Relaxed structures: P41212 SiO2(001) on Pca21 HfO2(110)

3 cells of SiO2(001) on 2 of HfO2(110), with [100] along [001]; the film is strained by +1.7% and −2.6% in the plane and −0.4% along its normal. The learned potential PET-MAD placed the film on the substrate, for up to three pairs of terminations. DFT then relaxed up to 6 Å on each side of the interface, with the rest of the substrate held and the rest of the film rigid, and the same atoms of each slab alone.

The interface (40 Hf, 146 O and 33 Si atoms), relaxed in r2SCAN+rVV10:
219
Lattice="5.0371 0 0 0 14.4806 0 0 0 51.2" pbc="T T F"
O 2.795 5.448 6.787
O 2.795 12.689 6.787
Hf 2.341 3.586 7.553
Hf 2.341 10.826 7.553
O 1.345 1.646 7.674
O 3.802 1.599 7.671
Hf 2.594 7.216 7.721
O 3.802 8.839 7.671
O 1.345 8.886 7.674
Hf 2.594 14.456 7.721
O 0.573 4.338 7.832
O 0.573 11.579 7.832
O 1.236 6.777 9.174
O 1.236 14.017 9.174
Hf 0.006 1.331 9.296
O 3.14 4.017 9.258
O 3.785 6.713 9.328
Hf 0.006 8.572 9.296
O 3.14 11.258 9.258
O 3.785 13.953 9.328
Hf 0.004 5.002 9.614
Hf 0.004 12.242 9.614
O 0.665 3.06 10.135
O 0.665 10.3 10.135
O 3.188 1.602 10.49
O 3.188 8.843 10.49
Hf 2.492 6.926 11.072
Hf 2.492 14.167 11.072
Hf 2.506 3.368 11.203
Hf 2.506 10.608 11.203
O 1.266 5.207 11.326
O 1.266 12.447 11.326
O 0.689 0.696 11.38
O 3.778 5.075 11.428
O 0.689 7.936 11.38
O 3.778 12.315 11.428
O 1.261 3.036 12.841
O 1.261 10.276 12.841
O 3.213 0.195 12.876
O 3.213 7.435 12.876
O 3.779 2.921 12.951
O 3.779 10.162 12.951
Hf 0.003 4.745 13.097
Hf 0.003 11.985 13.097
Hf 0.003 1.247 13.225
Hf 0.003 8.488 13.225
O 0.694 6.545 13.731
O 0.694 13.785 13.731
O 3.213 5.05 14.163
O 3.213 12.291 14.163
Hf 2.522 3.107 14.669
Hf 2.522 10.348 14.669
Hf 2.522 6.85 14.797
Hf 2.522 14.091 14.797
O 1.261 1.434 14.943
O 1.261 8.674 14.943
O 0.694 4.16 15.018
O 0.694 11.401 15.018
O 3.779 1.319 15.053
O 3.779 8.559 15.053
O 3.213 3.668 16.493
O 1.261 6.509 16.458
O 3.213 10.908 16.493
O 1.261 13.749 16.458
O 3.779 6.394 16.568
O 3.779 13.635 16.568
Hf 0.003 0.978 16.714
Hf 0.003 8.218 16.714
Hf 0.003 4.721 16.842
Hf 0.003 11.961 16.842
O 0.694 2.778 17.348
O 0.694 10.018 17.348
O 3.213 1.283 17.78
O 3.213 8.523 17.78
Hf 2.522 6.581 18.286
Hf 2.522 13.821 18.286
Hf 2.522 3.083 18.414
Hf 2.522 10.323 18.414
O 0.694 0.393 18.635
O 1.261 4.907 18.56
O 0.694 7.634 18.635
O 1.261 12.147 18.56
O 3.779 4.792 18.67
O 3.779 12.032 18.67
O 1.27 2.759 20.086
O 3.203 7.069 20.09
O 1.262 10.002 20.081
O 3.21 14.305 20.085
O 3.784 2.695 20.238
O 3.777 9.932 20.231
Hf 0.046 4.453 20.33
Hf 0.038 11.692 20.334
Hf 4.991 0.934 20.434
Hf 4.988 8.178 20.435
O 0.71 6.282 20.899
O 0.713 13.52 20.903
O 3.483 4.802 21.745
O 3.466 12.036 21.733
Hf 2.586 2.803 21.986
Hf 2.569 10.047 21.977
O 3.638 0.914 22.145
Hf 2.376 6.543 22.148
Hf 2.382 13.766 22.146
O 1.137 1.268 22.244
O 3.646 8.167 22.153
O 1.131 8.514 22.238
O 0.979 4.052 22.306
O 0.946 11.269 22.312
O 0.988 6.403 23.634
O 1 13.594 23.638
O 3.735 2.898 23.651
O 3.685 10.149 23.653
Hf 4.838 0.735 23.838
Hf 4.733 4.731 23.77
Hf 4.74 11.938 23.823
O 3.547 6.39 23.948
Hf 4.822 8.011 23.86
O 3.559 13.61 23.948
O 0.364 4.39 25.544
O 0.338 1.241 25.623
O 0.293 8.762 25.588
O 0.315 11.386 25.581
Si 0.12 10.08 26.534
Si 0.02 4.392 27.112
Si 5.025 1.331 27.192
O 3.673 10.107 27.175
O 3.614 5.092 27.333
O 3.542 0.71 27.39
O 0.017 2.873 27.659
O 1.157 10.077 27.767
O 1.082 5.266 27.957
O 1.021 0.475 28.084
Si 2.628 9.807 28.363
Si 2.545 4.939 28.537
Si 2.537 0.218 28.557
O 2.744 8.273 28.86
O 2.732 13.134 28.872
O 2.586 3.404 29.028
O 2.883 10.703 29.686
O 2.88 5.868 29.805
O 2.856 0.996 29.942
Si 3.043 7.425 30.202
Si 3.039 12.231 30.182
Si 3.028 2.553 30.318
O 4.574 2.833 30.69
O 4.558 7.669 30.695
O 4.543 12.484 30.704
O 2.035 7.783 31.412
O 2.022 12.565 31.395
O 2.068 2.936 31.549
Si 0.519 3.194 31.912
Si 0.519 8.021 31.912
Si 0.519 12.848 31.912
O 0.333 4.739 32.329
O 0.333 9.566 32.329
O 0.333 14.393 32.329
O 0.185 2.327 33.233
O 0.185 7.154 33.233
O 0.185 11.981 33.233
Si 5.036 0.781 33.648
Si 5.036 5.607 33.648
Si 5.036 10.434 33.648
O 3.51 0.535 34.108
O 3.51 5.362 34.108
O 3.51 10.189 34.108
O 0.993 0.421 34.866
O 0.993 5.248 34.866
O 0.993 10.075 34.866
Si 2.518 0.176 35.328
Si 2.518 5.003 35.328
Si 2.518 9.83 35.328
O 2.703 3.456 35.743
O 2.703 8.283 35.743
O 2.703 13.11 35.743
O 2.852 1.042 36.649
O 2.852 5.869 36.649
O 2.852 10.696 36.649
Si 3.037 2.589 37.063
Si 3.037 7.416 37.063
Si 3.037 12.243 37.063
O 4.562 2.835 37.525
O 4.562 7.662 37.525
O 4.562 12.488 37.525
O 2.044 2.948 38.283
O 2.044 7.775 38.283
O 2.044 12.602 38.283
Si 0.519 3.194 38.744
Si 0.519 8.021 38.744
Si 0.519 12.848 38.744
O 0.333 4.739 39.16
O 0.333 9.566 39.16
O 0.333 14.393 39.16
O 0.183 2.332 40.071
O 0.183 7.159 40.071
O 0.183 11.986 40.071
Si 0.006 0.78 40.479
Si 0.006 5.607 40.479
Si 0.006 10.434 40.479
O 3.517 0.534 40.941
O 3.517 5.361 40.941
O 3.517 10.188 40.941
O 0.998 0.43 41.703
O 0.998 5.257 41.703
O 0.998 10.084 41.703
Si 2.517 0.183 42.167
Si 2.517 5.009 42.167
Si 2.517 9.836 42.167
O 2.676 3.455 42.578
O 2.676 8.282 42.578
O 2.676 13.109 42.578
O 2.924 1.078 43.455
O 2.924 5.905 43.455
O 2.924 10.731 43.455
Si 3.525 2.555 43.605
Si 3.525 7.382 43.605
Si 3.525 12.209 43.605
O 4.744 2.983 44.389
O 4.744 7.81 44.389
O 4.744 12.636 44.389

The strained slab of P41212 SiO2(001) alone (66 O and 33 Si atoms), relaxed in r2SCAN+rVV10:
99
Lattice="5.0371 0 0 0 14.4806 0 0 0 33.6" pbc="T T F"
O 0.534 4.968 7.288
Si 0.089 4.704 8.711
O 0.259 12.49 8.896
O 0.08 2.945 9.028
O 3.637 5.118 9.271
O 3.647 10.294 9.332
Si 0.02 11.049 9.29
O 3.573 0.722 9.417
Si 4.951 1.494 9.451
O 1.097 10.03 9.884
O 1.043 5.163 9.996
O 1.062 0.606 10.05
Si 2.56 4.92 10.418
Si 2.591 9.812 10.464
Si 2.544 0.216 10.576
O 2.674 3.358 10.948
O 2.755 8.281 10.877
O 2.673 13.138 10.905
O 2.875 5.823 11.752
O 2.827 10.71 11.795
O 2.864 0.994 11.951
Si 3.033 7.359 12.185
Si 3.02 12.251 12.221
Si 3.027 2.58 12.293
O 4.585 2.794 12.675
O 4.53 7.655 12.708
O 4.554 12.488 12.672
O 2.014 7.752 13.389
O 2.035 12.607 13.442
O 2.059 2.95 13.518
Si 0.509 3.192 13.905
Si 0.509 8.019 13.905
Si 0.509 12.846 13.905
O 0.323 4.738 14.321
O 0.323 9.565 14.321
O 0.323 14.391 14.321
O 0.176 2.325 15.225
O 0.176 7.152 15.225
O 0.176 11.979 15.225
Si 5.026 0.779 15.64
Si 5.026 5.606 15.64
Si 5.026 10.432 15.64
O 3.501 0.533 16.1
O 3.501 5.36 16.1
O 3.501 10.187 16.1
O 0.983 0.419 16.859
O 0.983 5.246 16.859
O 0.983 10.073 16.859
Si 2.509 0.174 17.32
Si 2.509 5.001 17.32
Si 2.509 9.828 17.32
O 2.694 3.454 17.736
O 2.694 8.281 17.736
O 2.694 13.108 17.736
O 2.843 1.04 18.641
O 2.843 5.867 18.641
O 2.843 10.694 18.641
Si 3.028 2.587 19.055
Si 3.028 7.414 19.055
Si 3.028 12.241 19.055
O 4.553 2.833 19.517
O 4.553 7.66 19.517
O 4.553 12.487 19.517
O 2.034 2.946 20.275
O 2.034 7.773 20.275
O 2.034 12.6 20.275
Si 0.509 3.192 20.736
Si 0.509 8.019 20.736
Si 0.509 12.846 20.736
O 0.323 4.738 21.152
O 0.323 9.565 21.152
O 0.323 14.391 21.152
O 0.174 2.33 22.064
O 0.174 7.157 22.064
O 0.174 11.984 22.064
Si 5.034 0.778 22.471
Si 5.034 5.605 22.471
Si 5.034 10.432 22.471
O 3.507 0.532 22.933
O 3.507 5.359 22.933
O 3.507 10.186 22.933
O 0.988 0.428 23.695
O 0.988 5.255 23.695
O 0.988 10.082 23.695
Si 2.508 0.181 24.16
Si 2.508 5.008 24.16
Si 2.508 9.835 24.16
O 2.667 3.453 24.571
O 2.667 8.28 24.571
O 2.667 13.107 24.571
O 2.915 1.076 25.448
O 2.915 5.903 25.448
O 2.915 10.73 25.448
Si 3.515 2.553 25.597
Si 3.515 7.38 25.597
Si 3.515 12.207 25.597
O 4.734 2.981 26.382
O 4.734 7.808 26.382
O 4.734 12.635 26.382

The interface (40 Hf, 146 O and 33 Si atoms), relaxed in r2SCAN+rVV10:
219
Lattice="5.0371 0 0 0 14.4806 0 0 0 51.2" pbc="T T F"
O 2.795 5.448 6.719
O 2.795 12.689 6.719
Hf 2.341 3.586 7.485
Hf 2.341 10.826 7.485
O 1.345 1.646 7.605
O 3.802 1.599 7.603
O 3.802 8.839 7.603
O 1.345 8.886 7.605
Hf 2.594 7.216 7.652
Hf 2.594 14.456 7.652
O 0.573 4.338 7.764
O 0.573 11.579 7.764
O 1.236 6.777 9.106
O 1.236 14.017 9.106
Hf 0.006 1.331 9.228
O 3.14 4.017 9.19
Hf 0.006 8.572 9.228
O 3.14 11.258 9.19
O 3.785 6.713 9.259
O 3.785 13.953 9.259
Hf 0.004 5.002 9.546
Hf 0.004 12.242 9.546
O 0.665 3.06 10.067
O 0.665 10.3 10.067
O 3.188 1.602 10.422
O 3.188 8.843 10.422
Hf 2.492 6.926 11.004
Hf 2.492 14.167 11.004
Hf 2.506 3.368 11.135
Hf 2.506 10.608 11.135
O 0.689 0.696 11.311
O 1.266 5.207 11.258
O 0.689 7.936 11.311
O 1.266 12.447 11.258
O 3.778 5.075 11.36
O 3.778 12.315 11.36
O 3.213 0.195 12.808
O 1.261 3.036 12.773
O 3.213 7.435 12.808
O 1.261 10.276 12.773
O 3.779 2.921 12.883
O 3.779 10.162 12.883
Hf 0.003 4.745 13.029
Hf 0.003 11.985 13.029
Hf 0.003 1.247 13.156
Hf 0.003 8.488 13.156
O 0.694 6.545 13.663
O 0.694 13.785 13.663
O 3.213 5.05 14.095
O 3.213 12.291 14.095
Hf 2.522 3.107 14.601
Hf 2.522 10.348 14.601
Hf 2.522 6.85 14.729
Hf 2.522 14.091 14.729
O 1.261 1.434 14.874
O 0.694 4.16 14.949
O 1.261 8.674 14.874
O 0.694 11.401 14.949
O 3.779 1.319 14.985
O 3.779 8.559 14.985
O 3.213 3.668 16.425
O 1.261 6.509 16.39
O 3.213 10.908 16.425
O 1.261 13.749 16.39
O 3.779 6.394 16.5
O 3.779 13.635 16.5
Hf 0.003 0.978 16.646
Hf 0.003 8.218 16.646
Hf 0.003 4.721 16.774
Hf 0.003 11.961 16.774
O 0.694 2.778 17.28
O 0.694 10.018 17.28
O 3.213 1.283 17.712
O 3.213 8.523 17.712
Hf 2.522 6.581 18.218
Hf 2.522 13.821 18.218
Hf 2.522 3.083 18.346
Hf 2.522 10.323 18.346
O 1.261 4.907 18.492
O 1.261 12.147 18.492
O 0.694 0.393 18.567
O 3.779 4.792 18.602
O 0.694 7.634 18.567
O 3.779 12.032 18.602
O 1.261 2.773 20.014
O 3.204 7.072 20.017
O 1.256 10.016 20.014
O 3.202 14.327 20.02
O 3.775 2.712 20.164
O 3.769 9.958 20.173
Hf 0.039 4.468 20.261
Hf 0.038 11.713 20.266
Hf 4.987 0.954 20.362
Hf 4.976 8.195 20.355
O 0.703 6.3 20.829
O 0.71 13.543 20.828
O 3.467 4.821 21.671
O 3.46 12.076 21.68
Hf 2.572 2.833 21.91
Hf 2.559 10.077 21.919
O 3.652 0.959 22.081
Hf 2.367 6.553 22.075
O 3.614 8.191 22.069
Hf 2.371 13.825 22.082
O 1.13 1.308 22.171
O 0.95 4.066 22.234
O 1.11 8.533 22.156
O 0.942 11.306 22.242
O 0.96 13.679 23.539
O 3.692 2.934 23.592
O 0.976 6.407 23.557
O 3.695 10.182 23.591
Hf 4.732 4.74 23.726
Hf 4.815 8.027 23.749
Hf 4.698 12.013 23.708
Hf 4.824 0.825 23.797
O 3.542 6.408 23.883
O 3.527 13.688 23.894
O 0.432 4.228 25.44
O 0.485 8.732 25.406
O 0.453 1.606 25.472
O 0.361 11.785 25.477
Si 0.66 2.934 26.393
O 2.16 2.961 27.002
Si 0.901 8.766 26.954
Si 0.822 11.815 27.009
O 2.364 8.09 27.119
O 2.28 12.511 27.154
O 0.91 10.283 27.512
O 4.675 2.975 27.645
O 4.889 7.898 27.835
O 4.809 12.657 27.902
Si 3.196 3.306 28.191
Si 3.288 12.952 28.343
Si 3.401 8.22 28.358
O 3.086 4.858 28.645
O 3.13 0.039 28.678
O 3.332 9.75 28.86
O 2.919 2.461 29.542
O 3.001 7.271 29.591
O 2.931 12.166 29.715
Si 2.799 0.92 29.998
Si 2.803 5.718 29.988
Si 2.818 10.61 30.119
O 1.29 0.651 30.496
O 1.29 5.497 30.497
O 1.278 10.3 30.49
O 3.814 0.586 31.211
O 3.811 5.359 31.201
O 3.779 10.26 31.361
Si 0.287 0.306 31.712
Si 0.287 5.133 31.712
Si 0.287 9.959 31.712
O 0.473 3.587 32.128
O 0.473 8.414 32.128
O 0.473 13.241 32.128
O 0.621 1.172 33.032
O 0.621 5.999 33.032
O 0.621 10.826 33.032
Si 0.807 2.719 33.448
Si 0.807 7.546 33.448
Si 0.807 12.373 33.448
O 2.333 2.964 33.907
O 2.333 7.791 33.907
O 2.333 12.618 33.907
O 4.85 3.079 34.666
O 4.85 7.905 34.666
O 4.85 12.732 34.666
Si 3.325 3.324 35.128
Si 3.325 8.151 35.128
Si 3.325 12.977 35.128
O 3.14 0.043 35.543
O 3.14 4.87 35.543
O 3.14 9.697 35.543
O 2.991 2.457 36.448
O 2.991 7.284 36.448
O 2.991 12.111 36.448
Si 2.806 0.91 36.863
Si 2.806 5.737 36.863
Si 2.806 10.564 36.863
O 1.28 0.665 37.324
O 1.28 5.492 37.324
O 1.28 10.319 37.324
O 3.799 0.551 38.082
O 3.799 5.378 38.082
O 3.799 10.205 38.082
Si 0.287 0.306 38.543
Si 0.287 5.133 38.543
Si 0.287 9.959 38.543
O 0.473 3.587 38.96
O 0.473 8.414 38.96
O 0.473 13.241 38.96
O 0.605 1.17 39.872
O 0.605 5.997 39.872
O 0.605 10.824 39.872
Si 0.781 2.72 40.285
Si 0.781 7.547 40.285
Si 0.781 12.374 40.285
O 2.288 2.972 40.789
O 2.288 7.799 40.789
O 2.288 12.626 40.789
O 4.807 3.092 41.483
O 4.807 7.918 41.483
O 4.807 12.745 41.483
Si 3.293 3.335 41.989
Si 3.293 8.161 41.989
Si 3.293 12.988 41.989
O 3.064 0.053 42.403
O 3.064 4.88 42.403
O 3.064 9.707 42.403
O 3.078 2.422 43.31
O 3.078 7.249 43.31
O 3.078 12.075 43.31
Si 3.678 0.96 43.594
Si 3.678 5.787 43.594
Si 3.678 10.614 43.594
O 4.713 0.517 44.596
O 4.713 5.344 44.596
O 4.713 10.171 44.596

The strained slab of P41212 SiO2(001) alone (66 O and 33 Si atoms), relaxed in r2SCAN+rVV10:
99
Lattice="5.0371 0 0 0 14.4806 0 0 0 33.6" pbc="T T F"
O 0.196 3.478 7.203
O 0.453 10.568 8.249
O 0.558 1.152 8.592
Si 0.621 2.941 8.555
Si 0.675 9.174 8.791
O 2.057 8.377 8.953
O 2.133 13.379 8.975
Si 0.764 14.173 8.973
O 2.143 3.125 9.152
O 4.617 8.251 9.514
O 4.667 13.254 9.573
O 4.713 3.242 9.89
Si 3.154 8.546 10.131
Si 3.198 3.637 10.224
Si 3.197 13.504 10.208
O 3.045 5.223 10.57
O 3.067 10.083 10.63
O 3.089 0.535 10.712
O 2.874 7.643 11.422
O 2.89 12.514 11.423
O 2.863 2.95 11.694
Si 2.716 6.09 11.879
Si 2.717 10.976 11.916
Si 2.704 1.407 12.032
O 1.163 1.04 12.374
O 1.204 5.897 12.408
O 1.192 10.74 12.39
O 3.72 5.811 13.12
O 3.715 10.663 13.14
O 3.679 0.944 13.229
Si 0.193 0.715 13.614
Si 0.193 5.542 13.614
Si 0.193 10.369 13.614
O 0.379 3.996 14.031
O 0.379 8.823 14.031
O 0.379 13.65 14.031
O 0.526 1.582 14.935
O 0.526 6.409 14.935
O 0.526 11.236 14.935
Si 0.713 3.128 15.35
Si 0.713 7.955 15.35
Si 0.713 12.782 15.35
O 2.238 3.374 15.81
O 2.238 8.201 15.81
O 2.238 13.027 15.81
O 4.756 3.488 16.568
O 4.756 8.315 16.568
O 4.756 13.142 16.568
Si 3.231 3.733 17.03
Si 3.231 8.56 17.03
Si 3.231 13.387 17.03
O 3.045 0.453 17.445
O 3.045 5.28 17.445
O 3.045 10.107 17.445
O 2.896 2.867 18.351
O 2.896 7.694 18.351
O 2.896 12.521 18.351
Si 2.711 1.32 18.765
Si 2.711 6.147 18.765
Si 2.711 10.974 18.765
O 1.186 1.074 19.227
O 1.186 5.901 19.227
O 1.186 10.728 19.227
O 3.704 0.961 19.985
O 3.704 5.788 19.985
O 3.704 10.615 19.985
Si 0.193 0.715 20.445
Si 0.193 5.542 20.445
Si 0.193 10.369 20.445
O 0.379 3.996 20.862
O 0.379 8.823 20.862
O 0.379 13.65 20.862
O 0.51 1.58 21.774
O 0.51 6.407 21.774
O 0.51 11.233 21.774
Si 0.686 3.129 22.187
Si 0.686 7.956 22.187
Si 0.686 12.783 22.187
O 2.193 3.382 22.691
O 2.193 8.209 22.691
O 2.193 13.036 22.691
O 4.713 3.501 23.385
O 4.713 8.328 23.385
O 4.713 13.155 23.385
Si 3.198 3.744 23.891
Si 3.198 8.571 23.891
Si 3.198 13.398 23.891
O 2.97 0.463 24.305
O 2.97 5.29 24.305
O 2.97 10.117 24.305
O 2.983 2.831 25.212
O 2.983 7.658 25.212
O 2.983 12.485 25.212
Si 3.584 1.369 25.496
Si 3.584 6.196 25.496
Si 3.584 11.023 25.496
O 4.619 0.926 26.498
O 4.619 5.753 26.498
O 4.619 10.58 26.498

The interface (40 Hf, 146 O and 33 Si atoms), relaxed in r2SCAN+rVV10:
219
Lattice="5.0371 0 0 0 14.4806 0 0 0 50.4" pbc="T T F"
O 3.401 0.472 7.331
O 1.214 3.314 7.299
O 3.401 7.713 7.331
O 1.214 10.554 7.299
O 3.82 3.242 7.475
O 3.82 10.482 7.475
Hf 0.032 4.904 7.742
Hf 0.032 12.144 7.742
Hf 4.978 1.577 7.776
O 0.848 6.813 7.822
Hf 4.978 8.818 7.776
O 0.848 14.053 7.822
O 3.265 5.319 8.634
O 3.265 12.559 8.634
Hf 2.527 3.36 9.052
Hf 2.541 7.155 9.075
Hf 2.527 10.6 9.052
Hf 2.541 14.396 9.075
O 1.272 1.675 9.401
O 1.272 8.915 9.401
O 3.815 1.631 9.51
O 0.751 4.509 9.502
O 3.815 8.872 9.51
O 0.751 11.749 9.502
O 3.223 3.944 10.923
O 1.259 6.786 10.876
O 3.223 11.184 10.923
O 1.259 14.026 10.876
O 3.778 6.698 11.017
O 3.778 13.939 11.017
Hf 0.021 1.244 11.188
Hf 0.021 8.484 11.188
Hf 5.015 5.037 11.335
Hf 5.015 12.277 11.335
O 0.703 3.073 11.785
O 0.703 10.313 11.785
O 3.213 1.577 12.229
O 3.213 8.817 12.229
Hf 2.522 6.875 12.735
Hf 2.522 14.115 12.735
Hf 2.522 3.377 12.863
Hf 2.522 10.617 12.863
O 1.261 5.201 13.008
O 1.261 12.441 13.008
O 0.694 0.687 13.083
O 3.779 5.086 13.118
O 0.694 7.927 13.083
O 3.779 12.326 13.118
O 1.261 3.036 14.524
O 1.261 10.276 14.524
O 3.213 0.195 14.559
O 3.779 2.921 14.634
O 3.213 7.435 14.559
O 3.779 10.162 14.634
Hf 0.003 4.745 14.78
Hf 0.003 11.985 14.78
Hf 0.003 1.247 14.907
Hf 0.003 8.488 14.907
O 0.694 6.545 15.413
O 0.694 13.785 15.413
O 3.213 5.05 15.846
O 3.213 12.291 15.846
Hf 2.522 3.107 16.352
Hf 2.522 10.348 16.352
Hf 2.522 6.85 16.48
Hf 2.522 14.091 16.48
O 1.261 1.434 16.625
O 1.261 8.674 16.625
O 3.779 1.319 16.736
O 0.694 4.16 16.7
O 3.779 8.559 16.736
O 0.694 11.401 16.7
O 1.261 6.509 18.141
O 1.261 13.749 18.141
O 3.213 3.668 18.176
O 3.213 10.908 18.176
O 3.779 6.394 18.251
O 3.779 13.635 18.251
Hf 0.003 0.978 18.397
Hf 0.003 8.218 18.397
Hf 0.003 4.721 18.525
Hf 0.003 11.961 18.525
O 0.697 2.788 19.016
O 0.691 10.01 19.049
O 3.238 1.279 19.463
O 3.203 8.523 19.472
Hf 2.508 6.595 19.98
Hf 2.522 13.809 19.968
Hf 2.532 3.079 20.059
Hf 2.51 10.323 20.109
O 1.248 4.943 20.228
O 1.263 12.123 20.23
O 0.767 0.447 20.295
O 3.78 4.777 20.378
O 0.699 7.674 20.372
O 3.784 12.015 20.369
O 1.34 2.878 21.735
O 3.335 14.289 21.743
O 3.854 2.645 21.796
O 3.28 6.976 21.813
O 3.786 9.877 21.82
Hf 0.017 4.475 22.014
O 1.252 10.029 21.958
Hf 0.034 0.938 22.127
Hf 5.002 11.738 22.061
Hf 4.946 8.174 22.245
O 0.798 13.463 22.536
O 0.791 6.237 22.699
O 3.247 11.986 23.222
O 3.361 4.737 23.364
O 1.426 1.145 23.519
Hf 2.653 2.685 23.477
Hf 2.53 10.117 23.607
Hf 2.564 13.941 23.7
Hf 2.478 6.523 23.803
O 3.629 8.303 23.831
O 0.72 3.611 23.946
O 3.847 1.065 23.95
O 1.146 8.337 24.091
O 0.64 11.306 24.209
O 1.304 13.694 25.19
O 1.426 5.589 25.385
Si 1.041 4.062 25.462
Si 0.545 12.328 25.524
O 2.298 9.965 25.628
Si 1.451 8.62 25.705
O 2.46 3.132 25.751
O 3.964 12.583 25.832
O 2.628 7.543 26.097
O 4.982 3.49 26.489
O 0.134 8.384 26.589
O 1.395 11.979 26.901
Si 3.554 2.94 26.998
Si 2.986 12.282 27.137
Si 3.834 7.679 27.171
O 3.606 1.431 27.536
O 4.036 6.167 27.64
O 3.641 10.988 27.803
O 3.225 13.472 28.204
O 3.135 3.837 28.269
O 3.343 8.499 28.465
Si 3.709 0.398 28.799
Si 3.772 5.187 28.892
Si 3.753 9.965 29.003
O 0.176 0.44 29.413
O 0.267 9.987 29.437
O 0.216 5.061 29.508
O 2.72 0.716 30.046
O 2.739 5.612 30.056
O 2.778 10.312 30.233
Si 1.219 0.837 30.616
Si 1.219 5.664 30.616
Si 1.219 10.491 30.616
O 1.033 2.383 31.032
O 1.033 7.209 31.032
O 1.033 12.036 31.032
O 0.886 4.797 31.936
O 0.886 9.624 31.936
O 0.886 14.451 31.936
Si 0.699 3.251 32.351
Si 0.699 8.077 32.351
Si 0.699 12.904 32.351
O 4.211 3.005 32.811
O 4.211 7.832 32.811
O 4.211 12.659 32.811
O 1.693 2.891 33.57
O 1.693 7.718 33.57
O 1.693 12.545 33.57
Si 3.218 2.646 34.031
Si 3.218 7.473 34.031
Si 3.218 12.3 34.031
O 3.404 1.099 34.447
O 3.404 5.926 34.447
O 3.404 10.753 34.447
O 3.553 3.512 35.352
O 3.553 8.339 35.352
O 3.553 13.166 35.352
Si 3.737 0.232 35.767
Si 3.737 5.059 35.767
Si 3.737 9.886 35.767
O 0.226 0.478 36.228
O 0.226 5.305 36.228
O 0.226 10.132 36.228
O 2.744 0.591 36.986
O 2.744 5.418 36.986
O 2.744 10.245 36.986
Si 1.219 0.837 37.447
Si 1.219 5.664 37.447
Si 1.219 10.491 37.447
O 1.033 2.383 37.863
O 1.033 7.209 37.863
O 1.033 12.036 37.863
O 0.884 4.802 38.775
O 0.884 9.629 38.775
O 0.884 14.456 38.775
Si 0.706 3.25 39.182
Si 0.706 8.077 39.182
Si 0.706 12.904 39.182
O 4.217 3.004 39.644
O 4.217 7.831 39.644
O 4.217 12.658 39.644
O 1.698 2.9 40.406
O 1.698 7.727 40.406
O 1.698 12.554 40.406
Si 3.218 2.653 40.871
Si 3.218 7.48 40.871
Si 3.218 12.306 40.871
O 3.377 1.098 41.282
O 3.377 5.925 41.282
O 3.377 10.752 41.282
O 3.625 3.548 42.159
O 3.625 8.375 42.159
O 3.625 13.201 42.159
Si 4.225 0.198 42.308
Si 4.225 5.025 42.308
Si 4.225 9.852 42.308
O 0.407 0.626 43.093
O 0.407 5.453 43.093
O 0.407 10.28 43.093
